Crystal record: Mg2Bi2S4BrCl (Cm)

Mg2Bi2S4BrCl was modelled from MgSbSe2Br (C2/m; itself a constructed crystal) by replacing Se by S, then replacing 50% of the Br by Cl in an ordered pattern, then replacing Sb by Bi.

How was it computed?
r2SCAN: meta-GGA DFT, gave the structure
HSE06: hybrid DFT, relaxed for itself
PBEsol: plane-wave DFT, relaxed for itself

Computing times, on virtual CPUs of a shared AMD EPYC server
Method | k-points | One run
r2SCAN | 7×7×3 | 91 s on 1 CPU
PBEsol | 7×7×3 | 64 s on 1 CPU
r2SCAN+D4 | 7×7×3 | 53 s on 1 CPU
HSE06 | 4×4×2 | 93 s on 1 CPU
B3LYP+SOC | 4×4×2 | 4.8 min on 8 CPUs
One run is the wall time to compute the 10-atom cell from scratch, at fixed geometry with those k-points, plus any analysis of its bands, orbitals and charges, which differs between methods. Semilocal runs correct the energies, forces and stresses of HSE06 and B3LYP+SOC for a coarse k-mesh, and a single run's time leaves them out.

Spin-orbit coupling is left out of the properties listed below, though the crystal holds Bi. The formation energy's elemental references include the Br2 molecule and the S8 molecule. The HSE06 k-mesh is coarse, which can put its gap about 0.05 eV off.

Where are the atoms?
The crystal is monoclinic, Cm (No. 8), with a = 12.646 Å, b = 3.897 Å, c = 9.565 Å, β = 90.8°. Its sites are Mg 2a (0.0012, 0, 0.999), 2a (0.0055, 0, 0.498); S 2a (0.9294, 0, 0.246), 2a (0.0732, 0, 0.753), 2a (0.6380, 0, 0.053), 2a (0.3630, 0, 0.949); Cl 2a (0.6240, 0, 0.438); Br 2a (0.3630, 0, 0.561); Bi 2a (0.7148, 0, 0.803), 2a (0.2879, 0, 0.200).

What is known of its stability?
At 0 K, r2SCAN finds no imaginary vibration at the zone centre.

What does the calculation predict?
Property | r2SCAN | HSE06 | PBEsol
Band gap (eV) | 2.65 | 3.05 | 2.22
Formation energy (eV/atom) | −1.180 | −1.071 | −1.048
Volume per atom (Å³) | 23.57 | 23.64 | 22.73
Mean static permittivity | 20.6 | n/a | 22.4

In r2SCAN the gap is indirect; the valence edge is mainly S p. The hybrid B3LYP+SOC in a DFT program disagrees on the volume per atom, giving 25.51 Å³.